Relaxed structures from a DFT study of these cases:
- an O vacancy with added N near the interface of amorphous HfO2 on amorphous InGa3Zn2O8
- an O vacancy near the interface of amorphous HfO2 on amorphous InGa3Zn2O8

They can include metastable forms and reference structures, such as a clean host or a free molecule. Learned potentials proposed many of the starting structures, and made any amorphous part.

A periodic cell (Ga30Hf40In10NO159Zn20, charge +2, net moment 1 μB), relaxed in r2SCAN:
260
Lattice="11 0 0 0 11 0 0 0 25.96" pbc="T T T"
Ga 0.899 4.818 0.196
O 0.647 1.283 0.399
Ga 1.854 9.3 0.57
O 4.555 5.693 0.696
O 0.649 7.925 0.735
O 4.337 10.953 0.672
O 10.277 5.791 0.927
O 3.516 8.423 0.914
Zn 4.79 1.868 0.989
In 9.764 2.397 1.124
O 7.676 9.918 1.319
Zn 7.288 0.82 1.717
O 1.862 5.465 1.689
O 7.243 5.845 1.667
Zn 7.122 7.936 1.817
In 9.781 9.807 1.862
O 1.035 10.295 1.94
Ga 1.432 1.25 2.142
O 6.238 2.6 2.134
Zn 5.76 4.559 2.061
Ga 4.543 9.751 2.12
O 3.185 1.992 2.183
Ga 0.534 6.747 2.257
O 9.11 7.78 2.332
O 0.619 2.992 2.403
O 9.342 0.824 2.502
Ga 8.931 5.552 2.531
In 3.495 6.741 2.47
O 8.908 3.677 2.57
Zn 2.69 3.811 2.715
O 5.272 8.05 2.867
O 5.804 0.04 3.019
O 1.731 7.828 3.151
O 4.296 4.9 3.373
O 10.622 5.76 3.545
O 3.363 10.143 3.481
Zn 7.553 2.832 3.635
Zn 4.091 0.991 3.715
Ga 1.524 9.628 3.75
Ga 0.238 4.051 3.899
O 10.337 9.632 4.034
O 1.209 0.719 4.063
O 8.198 6.041 4.269
In 10.124 0.803 4.528
In 9.101 7.928 4.498
Ga 6.794 10.641 4.501
O 1.97 4.267 4.576
Ga 5.485 7.862 4.725
O 7.141 8.869 4.698
O 3.521 6.894 4.89
O 8.062 0.979 4.961
O 10.321 2.967 5.066
O 6.634 3.558 5.108
Ga 3.54 5.042 5.188
O 3.736 1.957 5.278
Ga 7.263 5.181 5.554
O 1.659 9.294 5.619
O 5.941 6.423 5.74
O 5.935 0.228 6.02
In 1.955 1.211 6.013
Zn 5.111 2.881 6.197
Ga 2.809 8.01 6.154
O 4.628 8.675 6.375
O 9.773 7.893 6.471
O 10.87 0.35 6.575
Zn 0.02 9.348 6.665
Ga 7.518 1.11 6.794
Ga 10.558 3.401 6.83
O 4.138 4.52 6.89
Ga 4.799 10.364 7.142
O 1.171 2.65 7.327
O 7.975 5.221 7.295
O 3.091 0.008 7.405
O 10.602 5.133 7.392
Zn 5.747 7.238 7.43
O 6.391 2.349 7.585
O 9.197 2.334 7.601
Ga 9.192 6.615 7.651
O 2.134 7.399 7.755
O 8.395 10.788 7.832
Ga 10.013 0.663 8.27
O 7.448 7.665 8.319
Zn 1.005 5.888 8.363
In 7.799 3.609 8.666
O 0.43 9.875 8.667
O 5.833 10.423 8.653
Ga 4.297 4.672 8.834
O 4.689 6.614 8.935
Ga 7.507 9.46 8.899
Ga 2.255 10.316 8.899
Zn 1.973 2.604 8.984
Zn 5.579 1.494 9.208
O 3.944 2.868 9.208
O 10.262 6.939 9.235
Ga 2.954 7.39 9.48
O 3.56 9.171 9.559
O 2.524 5.476 9.671
O 6.189 4.584 9.836
O 2.075 0.753 9.987
O 7.323 1.993 10.008
Ga 10.775 8.736 10.016
O 10.043 1.144 10.131
O 9.009 9.364 10.126
In 6.427 6.694 10.245
O 8.944 4.189 10.467
O 1.408 7.893 10.589
O 6.496 8.911 10.595
Ga 9.64 5.926 10.713
Ga 4.89 9.907 10.729
O 1.439 3.139 10.759
O 4.989 0.726 10.895
Ga 8.388 0.989 11.084
Zn 0.661 0.441 11.229
In 3.424 2.002 11.257
O 8.244 6.911 11.265
Zn 7.134 3.546 11.455
Ga 2.084 4.811 11.488
O 0.135 5.266 11.541
In 10.463 3.146 11.697
Ga 8.066 8.83 11.73
O 3.797 4.005 11.833
O 5.2 6.666 11.944
O 0.131 9.666 11.882
O 8.193 10.669 12.336
O 4.4 9.357 12.408
Ga 1.119 8.073 12.469
O 7.881 2.126 12.561
Ga 4.935 5.087 12.718
O 10.902 1.411 12.8
O 2.136 6.34 12.832
O 2.691 0.919 12.881
O 10.521 7.34 13.149
Zn 5.643 8.117 13.211
O 1.378 3.732 13.321
O 7.53 8.403 13.441
Zn 10.197 10.542 13.398
O 9.731 4.057 13.54
N 6.603 4.372 13.569
Zn 3.287 10.203 13.633
Hf 0.213 5.473 13.692
O 7.399 5.422 13.801
Hf 1.535 1.937 14.135
O 1.961 8.625 14.096
Hf 7.42 0.86 14.156
Zn 8.817 7.468 14.414
O 4.179 5.237 14.453
Hf 3.041 6.977 14.776
O 5.73 1.949 14.873
O 8.94 10.757 14.902
O 0.553 0.037 14.988
O 4.87 7.888 14.996
Hf 8.566 4.216 15.209
O 9.769 5.945 15.204
O 6.104 10.509 15.183
O 8.493 2.188 15.33
O 3.231 2.452 15.366
O 1.426 5.752 15.367
Hf 5.062 3.75 15.453
O 3.102 10.582 15.525
O 0.602 2.428 15.954
Hf 10.03 1.041 16.131
Hf 4.657 0.635 16.228
Hf 1.357 9.542 16.238
O 6.792 4.621 16.331
O 7.817 7.656 16.288
Hf 6.14 8.84 16.349
O 2.638 7.839 16.592
O 10.81 7.955 16.643
Hf 0.066 5.928 16.857
O 9.748 4.293 16.987
Hf 2.218 2.902 17.177
O 4.279 3.841 17.267
O 10.386 10.405 17.338
O 6.048 1.313 17.634
O 4.858 9.892 17.6
O 5.395 7.364 17.706
Hf 9.132 8.589 17.718
O 7.522 9.809 17.85
O 3.524 1.501 17.872
O 1.52 4.641 17.901
Hf 6.773 5.976 17.873
O 9.524 1.724 17.983
O 2.123 10.036 17.975
Hf 3.516 8.224 18.411
O 1.121 1.918 18.626
O 8.326 6.906 18.738
Hf 10.37 3.449 18.844
Hf 5.267 2.822 18.852
O 10.722 5.877 18.889
O 5.986 4.812 19.209
O 1.619 7.693 19.174
Hf 6.536 0.073 19.288
Hf 10.119 0.232 19.296
Hf 2.734 0.438 19.434
O 3.665 6.331 19.47
O 10.085 8.942 19.465
O 8.813 4.323 19.815
Hf 1.672 5.729 19.836
O 6.97 2.163 19.85
O 4.728 0.97 20.027
O 3.457 9.507 20.086
O 8.366 10.881 20.231
O 0.85 10.841 20.295
O 4.16 3.421 20.418
O 0.665 3.966 20.421
Hf 9.424 6.216 20.438
O 9.97 1.984 20.47
Hf 0.847 8.816 20.658
O 6.21 9.714 20.901
Hf 4.622 5.322 21.076
O 2.445 1.614 21.175
Hf 7.765 3.27 21.342
O 0.275 6.804 21.279
O 8.218 7.571 21.364
Hf 0.617 2.247 21.569
O 2.592 5.619 21.666
O 6.565 4.87 21.778
Hf 8.134 9.549 21.833
O 5.288 7.144 21.906
Hf 4.445 9.061 21.876
O 10.28 9.472 21.986
Hf 4.275 2.028 22.059
O 2.316 8.432 22.119
O 8.998 5.222 22.221
O 6.289 2.177 22.511
O 4.299 10.966 22.542
O 4.219 3.999 22.87
Hf 7.178 6.565 22.856
O 8.755 2.68 23.029
Hf 1.665 6.746 23.082
O 0.503 3.418 23.172
O 0.468 0.882 23.255
O 7.172 8.613 23.447
O 8.671 10.669 23.526
Hf 10.678 10.131 23.815
Hf 9.662 4.317 23.931
O 3.211 1.696 24.041
O 0.343 8.178 23.956
O 4.322 8.894 24.02
Hf 7.151 2.13 24.429
O 5.835 5.915 24.41
O 3.143 6.34 24.373
O 0.34 5.745 24.48
O 8.612 6.381 24.494
Hf 3.949 10.831 24.58
O 6.104 0.25 24.691
Hf 1.3 2.145 24.692
Hf 4.168 4.434 24.788
O 1.954 10.255 24.975
O 8.038 3.868 25.105
Hf 7.497 9.876 25.154
O 5.436 2.953 25.381
Hf 10.216 7.304 25.383
Hf 4.67 7.415 25.361
O 2.358 3.797 25.48
O 9.61 9.332 25.544
O 10.704 3.453 25.556
Zn 7.257 5.492 25.762
O 8.252 1.22 25.912
O 6.386 8.249 25.937

A periodic cell (Ga30Hf40In10NO159Zn20, charge +2, net moment 1 μB), relaxed in r2SCAN:
260
Lattice="11 0 0 0 11 0 0 0 25.96" pbc="T T T"
Ga 0.898 4.825 0.203
O 0.641 1.282 0.394
Ga 1.855 9.294 0.568
O 4.554 5.693 0.694
O 0.663 7.911 0.732
O 4.337 10.954 0.674
O 10.274 5.788 0.931
O 3.518 8.423 0.917
Zn 4.788 1.869 0.991
In 9.76 2.4 1.12
O 7.669 9.923 1.324
Zn 7.284 0.824 1.72
O 1.858 5.467 1.698
O 7.234 5.842 1.661
Zn 7.118 7.933 1.818
In 9.774 9.813 1.857
O 1.026 10.294 1.927
Ga 1.423 1.252 2.137
O 6.236 2.594 2.137
Zn 5.761 4.553 2.064
Ga 4.541 9.747 2.12
O 3.177 1.992 2.175
Ga 0.525 6.745 2.264
O 9.11 7.777 2.313
O 0.61 2.994 2.397
O 9.333 0.829 2.499
Ga 8.921 5.545 2.522
In 3.488 6.742 2.475
O 8.895 3.673 2.563
Zn 2.678 3.808 2.708
O 5.269 8.046 2.868
O 5.794 0.035 3.017
O 1.718 7.829 3.156
O 4.29 4.891 3.365
O 10.605 5.757 3.549
O 3.35 10.142 3.468
Zn 7.556 2.818 3.641
Zn 4.081 0.986 3.707
Ga 1.51 9.633 3.734
Ga 0.222 4.045 3.901
O 1.194 0.72 4.049
O 10.33 9.626 4.016
O 8.165 6.042 4.245
In 10.11 0.792 4.521
In 9.1 7.915 4.479
Ga 6.781 10.626 4.496
O 1.956 4.262 4.566
Ga 5.491 7.853 4.727
O 7.142 8.858 4.688
O 3.511 6.887 4.875
O 8.048 0.959 4.959
O 10.284 2.954 5.046
O 6.622 3.535 5.109
Ga 3.531 5.033 5.172
O 3.721 1.94 5.275
Ga 7.243 5.17 5.534
O 1.659 9.32 5.601
O 5.923 6.411 5.743
O 5.92 0.205 6.016
In 1.942 1.186 6.002
Ga 2.804 8.025 6.12
Zn 5.102 2.855 6.192
O 9.775 7.877 6.445
O 4.621 8.667 6.365
O 10.85 0.318 6.557
Zn 0.023 9.319 6.652
Ga 7.505 1.073 6.793
Ga 10.504 3.378 6.817
O 4.127 4.502 6.859
Ga 4.788 10.349 7.151
O 1.123 2.624 7.294
O 10.568 5.125 7.323
O 7.978 5.187 7.251
Zn 5.715 7.207 7.445
O 3.078 10.995 7.405
O 6.367 2.295 7.597
O 9.154 2.293 7.592
Ga 9.147 6.612 7.619
O 2.082 7.443 7.711
O 8.369 10.747 7.838
Ga 9.994 0.614 8.243
Zn 0.984 5.888 8.231
O 7.45 7.633 8.273
In 7.748 3.598 8.641
O 0.392 9.87 8.673
O 5.827 10.393 8.659
Ga 4.297 4.655 8.787
O 4.609 6.634 8.931
Ga 7.475 9.403 8.89
Ga 2.231 10.307 8.893
Zn 1.916 2.587 8.955
Zn 5.548 1.511 9.223
O 3.873 2.855 9.178
O 10.236 6.946 9.195
Ga 2.896 7.386 9.44
O 6.109 4.612 9.614
O 2.422 5.465 9.565
O 3.515 9.163 9.564
O 2.045 0.745 9.98
Ga 10.734 8.713 10.012
O 9.96 1.059 10.102
O 7.237 2.095 10.138
O 8.96 9.353 10.176
In 6.362 6.61 10.264
O 9.001 4.173 10.357
O 6.428 8.797 10.548
O 1.37 7.881 10.582
O 1.272 3.095 10.707
Ga 9.633 5.908 10.652
Ga 4.872 9.873 10.722
O 4.925 0.695 10.845
Ga 8.31 0.886 11.027
Zn 0.587 0.426 11.144
In 3.392 2.003 11.222
O 8.215 6.85 11.242
Ga 1.929 4.771 11.311
Zn 7.406 3.565 11.534
O 0.102 5.296 11.565
O 3.658 4.067 11.664
Ga 7.968 8.784 11.725
In 10.364 3.057 11.76
O 0.125 9.66 11.883
O 5.176 6.66 11.982
O 7.712 10.643 12.246
O 4.392 9.349 12.417
O 8.372 2.028 12.53
Ga 1.161 8.078 12.468
O 0.077 1.359 12.805
Ga 4.423 5.256 12.754
O 2.198 6.376 12.826
O 2.864 1.008 12.96
O 10.577 7.372 13.215
Zn 5.63 8.117 13.234
O 1.448 3.766 13.32
N 7.246 4.346 13.314
O 7.542 8.291 13.442
Zn 10.439 10.516 13.484
O 9.844 4.042 13.585
O 5.937 4.385 13.609
Hf 0.268 5.491 13.699
Zn 3.34 10.242 13.664
Hf 7.486 0.809 14.089
Hf 1.601 1.987 14.126
O 1.961 8.678 14.116
Zn 8.913 7.529 14.449
O 3.932 5.231 14.563
O 9.034 10.751 14.799
O 5.829 1.977 14.876
Hf 3.022 7.052 14.852
O 0.642 0.06 15.044
O 4.888 7.888 15.029
Hf 8.623 4.16 15.186
O 9.743 5.923 15.204
O 6.178 10.512 15.192
O 8.558 2.161 15.329
O 3.296 2.432 15.406
Hf 5.015 3.76 15.438
O 1.397 5.816 15.396
O 3.182 10.558 15.57
O 0.649 2.452 15.961
Hf 10.091 1.055 16.135
Hf 4.724 0.664 16.226
O 6.822 4.692 16.176
O 7.851 7.688 16.284
Hf 1.391 9.562 16.293
Hf 6.168 8.855 16.377
O 10.82 7.959 16.647
O 2.657 7.868 16.657
Hf 0.041 5.922 16.875
O 9.753 4.286 17.03
Hf 2.259 2.913 17.205
O 4.298 3.869 17.302
O 10.422 10.405 17.333
O 6.092 1.329 17.643
O 5.435 7.363 17.722
Hf 9.159 8.592 17.735
O 4.919 9.909 17.651
Hf 6.817 5.968 17.813
O 3.571 1.507 17.883
O 1.52 4.647 17.91
O 7.565 9.825 17.855
O 9.58 1.721 17.983
O 2.159 10.056 18.017
Hf 3.566 8.232 18.461
O 1.172 1.928 18.641
O 8.357 6.894 18.72
Hf 5.301 2.835 18.856
Hf 10.406 3.449 18.863
O 10.751 5.906 18.911
O 6.081 4.783 19.148
O 1.663 7.71 19.21
Hf 6.555 0.077 19.297
Hf 10.145 0.229 19.308
Hf 2.771 0.458 19.452
O 3.7 6.326 19.485
O 10.118 8.95 19.474
O 8.861 4.324 19.845
Hf 1.69 5.741 19.846
O 7.003 2.157 19.866
O 4.756 0.983 20.047
O 3.492 9.518 20.115
O 8.391 10.88 20.235
O 0.878 10.854 20.312
O 4.206 3.442 20.426
O 0.699 3.973 20.435
Hf 9.439 6.229 20.448
O 10.005 1.979 20.471
Hf 0.873 8.831 20.684
O 6.232 9.729 20.92
Hf 4.623 5.336 21.112
O 2.471 1.637 21.186
Hf 7.775 3.286 21.344
O 0.289 6.816 21.296
O 8.228 7.586 21.361
Hf 0.639 2.251 21.582
O 2.604 5.635 21.681
O 6.574 4.887 21.77
Hf 8.154 9.562 21.844
O 5.302 7.158 21.92
Hf 4.472 9.076 21.901
O 10.298 9.487 21.999
Hf 4.296 2.042 22.071
O 2.33 8.446 22.144
O 9.002 5.247 22.237
O 6.303 2.193 22.522
O 4.314 10.983 22.556
O 4.226 4.013 22.881
Hf 7.195 6.577 22.861
O 8.768 2.693 23.027
Hf 1.667 6.759 23.098
O 0.513 3.429 23.179
O 0.484 0.891 23.261
O 7.186 8.622 23.453
O 8.685 10.68 23.538
Hf 10.693 10.142 23.832
Hf 9.671 4.325 23.936
O 0.339 8.184 23.966
O 4.333 8.905 24.035
O 3.218 1.709 24.055
Hf 7.16 2.136 24.435
O 5.842 5.92 24.408
O 3.148 6.348 24.38
O 0.342 5.753 24.49
O 8.614 6.387 24.506
Hf 3.95 10.841 24.59
O 6.108 0.259 24.697
Hf 1.305 2.157 24.699
Hf 4.172 4.441 24.805
O 1.954 10.254 24.974
O 8.051 3.868 25.113
Hf 7.501 9.888 25.162
O 5.445 2.96 25.387
Hf 10.213 7.311 25.396
Hf 4.678 7.419 25.367
O 2.361 3.806 25.492
O 10.709 3.458 25.559
O 9.618 9.341 25.558
Zn 7.256 5.49 25.76
O 8.257 1.216 25.912
O 6.393 8.254 25.939

A periodic cell (Ga30Hf40In10NO159Zn20, charge +1), relaxed in r2SCAN:
260
Lattice="11 0 0 0 11 0 0 0 25.96" pbc="T T T"
Ga 0.899 4.824 0.183
O 0.652 1.29 0.403
Ga 1.852 9.305 0.575
O 4.551 5.697 0.695
O 0.643 7.933 0.735
O 4.343 10.958 0.673
O 10.275 5.798 0.923
O 3.515 8.428 0.916
Zn 4.789 1.873 0.992
In 9.766 2.404 1.131
O 7.671 9.924 1.314
Zn 7.289 0.827 1.718
O 1.858 5.468 1.679
O 7.237 5.846 1.663
Zn 7.114 7.939 1.821
In 9.772 9.807 1.867
O 1.028 10.298 1.944
Ga 1.428 1.252 2.15
O 6.237 2.606 2.136
Zn 5.753 4.563 2.057
Ga 4.544 9.759 2.125
O 3.18 1.998 2.183
Ga 0.53 6.745 2.253
O 9.096 7.78 2.339
O 0.605 2.99 2.415
O 9.336 0.828 2.506
Ga 8.921 5.561 2.538
In 3.494 6.747 2.472
O 8.901 3.682 2.577
Zn 2.674 3.816 2.707
O 5.27 8.057 2.874
O 5.802 0.048 3.023
O 1.729 7.829 3.144
O 4.287 4.902 3.364
O 10.615 5.763 3.544
O 3.354 10.157 3.473
Zn 7.542 2.846 3.648
Zn 4.087 0.999 3.727
Ga 1.519 9.629 3.752
Ga 0.219 4.052 3.912
O 10.327 9.632 4.029
O 1.202 0.728 4.067
O 8.182 6.043 4.27
In 10.117 0.805 4.535
In 9.094 7.927 4.513
Ga 6.787 10.652 4.512
O 1.957 4.27 4.563
Ga 5.482 7.866 4.739
O 7.138 8.881 4.702
O 3.523 6.895 4.891
O 8.058 0.987 4.973
O 10.307 2.977 5.091
O 6.623 3.563 5.124
Ga 3.53 5.039 5.176
O 3.73 1.988 5.276
Ga 7.268 5.183 5.581
O 1.651 9.282 5.609
O 5.952 6.437 5.761
O 5.915 0.255 6.015
In 1.943 1.253 6.014
Zn 5.114 2.88 6.232
Ga 2.804 8.006 6.163
O 4.617 8.696 6.362
O 9.784 7.883 6.475
O 10.866 0.345 6.564
Zn 0.027 9.337 6.672
Ga 7.511 1.118 6.812
Ga 10.515 3.422 6.865
O 4.116 4.522 6.863
Ga 4.788 10.382 7.149
O 8.033 5.188 7.283
O 3.069 0.019 7.38
O 1.125 2.644 7.351
O 10.62 5.151 7.419
Zn 5.745 7.263 7.447
O 6.396 2.338 7.627
O 9.17 2.343 7.645
Ga 9.189 6.619 7.676
O 2.081 7.423 7.75
O 8.391 10.79 7.836
Ga 10.016 0.657 8.255
O 7.48 7.668 8.282
Zn 0.999 5.881 8.427
O 5.849 10.439 8.635
O 0.389 9.889 8.677
In 7.761 3.639 8.753
Ga 4.311 4.704 8.792
O 4.627 6.712 8.911
Ga 7.487 9.448 8.888
Ga 2.228 10.336 8.878
Zn 1.969 2.635 8.993
O 3.921 2.888 9.194
Zn 5.569 1.555 9.257
O 10.237 6.953 9.285
O 6.094 4.695 9.544
Ga 2.932 7.421 9.464
O 3.53 9.207 9.53
O 2.525 5.484 9.68
O 2.055 0.761 9.973
Ga 10.733 8.738 10.03
O 9.998 1.121 10.114
O 7.223 2.161 10.215
In 6.388 6.657 10.237
O 8.965 9.411 10.17
O 8.915 4.244 10.546
O 6.426 8.839 10.53
O 1.397 7.916 10.578
Ga 4.863 9.886 10.722
O 1.464 3.116 10.794
Ga 9.656 5.969 10.825
O 4.938 0.696 10.858
Ga 8.336 0.95 11.032
Zn 0.63 0.421 11.165
In 3.427 2.016 11.259
O 8.2 6.934 11.275
Ga 2.131 4.795 11.502
O 0.169 5.201 11.537
In 10.454 3.083 11.748
Ga 7.954 8.858 11.722
Zn 7.445 3.569 11.841
O 3.85 4.008 11.851
O 0.114 9.659 11.889
O 5.228 6.603 11.975
O 7.692 10.701 12.212
O 4.356 9.277 12.379
Ga 1.129 8.044 12.454
O 8.428 2.027 12.569
O 0.097 1.367 12.8
Ga 5.033 5.027 12.785
O 2.163 6.35 12.832
O 2.852 0.943 12.95
O 10.502 7.261 13.013
Zn 5.638 8.073 13.205
O 1.466 3.749 13.352
N 6.677 4.286 13.546
O 7.518 8.448 13.463
Zn 10.425 10.529 13.479
O 9.806 4.053 13.566
Zn 3.332 10.177 13.642
Hf 0.261 5.461 13.691
O 7.417 5.502 13.995
Hf 7.485 0.814 14.085
Hf 1.634 1.951 14.137
O 1.926 8.615 14.107
Zn 8.688 7.256 14.256
O 4.197 5.238 14.499
O 5.777 1.926 14.797
Hf 3.067 6.968 14.772
O 9.036 10.768 14.792
O 0.641 0.051 15.036
O 4.874 7.913 14.997
Hf 8.565 4.231 15.178
O 9.808 5.965 15.195
O 6.18 10.511 15.216
O 8.52 2.178 15.317
O 3.318 2.415 15.394
Hf 5.142 3.74 15.426
O 1.458 5.757 15.377
O 3.182 10.522 15.541
O 0.661 2.441 15.954
Hf 10.068 1.08 16.111
Hf 4.701 0.654 16.191
Hf 1.39 9.523 16.248
O 7.793 7.605 16.326
O 6.814 4.532 16.416
Hf 6.156 8.831 16.357
O 2.673 7.833 16.602
O 10.85 7.96 16.665
Hf 0.088 5.93 16.852
O 9.776 4.308 16.989
Hf 2.274 2.92 17.18
O 4.303 3.844 17.26
O 10.368 10.414 17.314
O 6.069 1.329 17.616
O 5.395 7.353 17.709
Hf 9.146 8.57 17.698
O 4.916 9.899 17.661
O 7.557 9.81 17.833
O 3.553 1.491 17.862
O 1.541 4.65 17.915
Hf 6.791 5.977 17.864
O 9.566 1.739 17.968
O 2.14 10.036 17.982
Hf 3.541 8.226 18.418
O 1.171 1.948 18.637
Hf 5.288 2.84 18.834
Hf 10.398 3.461 18.832
O 8.336 6.905 18.756
O 10.738 5.884 18.892
Hf 6.516 0.053 19.249
O 5.99 4.835 19.232
O 1.634 7.697 19.175
Hf 10.103 0.223 19.278
Hf 2.74 0.454 19.421
O 3.677 6.341 19.478
O 10.097 8.944 19.45
O 6.979 2.165 19.841
O 8.835 4.324 19.817
Hf 1.683 5.734 19.836
O 4.735 0.974 20.023
O 3.444 9.513 20.101
O 8.351 10.875 20.213
O 0.841 10.856 20.277
O 4.166 3.42 20.404
O 0.673 3.973 20.433
Hf 9.437 6.219 20.436
O 9.974 1.98 20.458
Hf 0.862 8.83 20.642
O 6.204 9.702 20.887
Hf 4.641 5.319 21.063
O 2.451 1.606 21.184
Hf 7.777 3.263 21.326
O 0.287 6.816 21.279
O 8.227 7.574 21.37
Hf 0.621 2.241 21.557
O 2.605 5.622 21.667
O 6.58 4.866 21.783
Hf 8.127 9.552 21.82
O 5.294 7.142 21.907
Hf 4.448 9.062 21.875
Hf 4.287 2.025 22.042
O 10.279 9.48 21.974
O 2.316 8.44 22.126
O 9.012 5.232 22.226
O 6.299 2.171 22.507
O 4.313 10.966 22.545
O 4.229 3.992 22.863
Hf 7.183 6.566 22.852
O 8.763 2.676 23.022
Hf 1.668 6.752 23.071
O 0.504 3.409 23.169
O 0.469 0.878 23.254
O 7.162 8.619 23.44
O 8.665 10.671 23.519
Hf 10.669 10.132 23.803
Hf 9.669 4.312 23.92
O 3.213 1.695 24.042
O 0.34 8.183 23.952
O 4.321 8.896 24.023
Hf 7.155 2.134 24.424
O 5.833 5.916 24.408
O 3.142 6.34 24.37
O 0.34 5.748 24.473
O 8.607 6.395 24.496
Hf 3.953 10.834 24.581
O 6.108 0.254 24.695
Hf 1.303 2.141 24.689
Hf 4.17 4.434 24.776
O 1.961 10.261 24.981
O 8.037 3.876 25.089
Hf 7.494 9.872 25.148
O 5.438 2.957 25.381
Hf 10.215 7.307 25.377
Hf 4.666 7.415 25.36
O 2.358 3.8 25.471
O 9.603 9.333 25.539
O 10.704 3.456 25.556
Zn 7.258 5.497 25.759
O 8.257 1.236 25.914
O 6.385 8.247 25.937
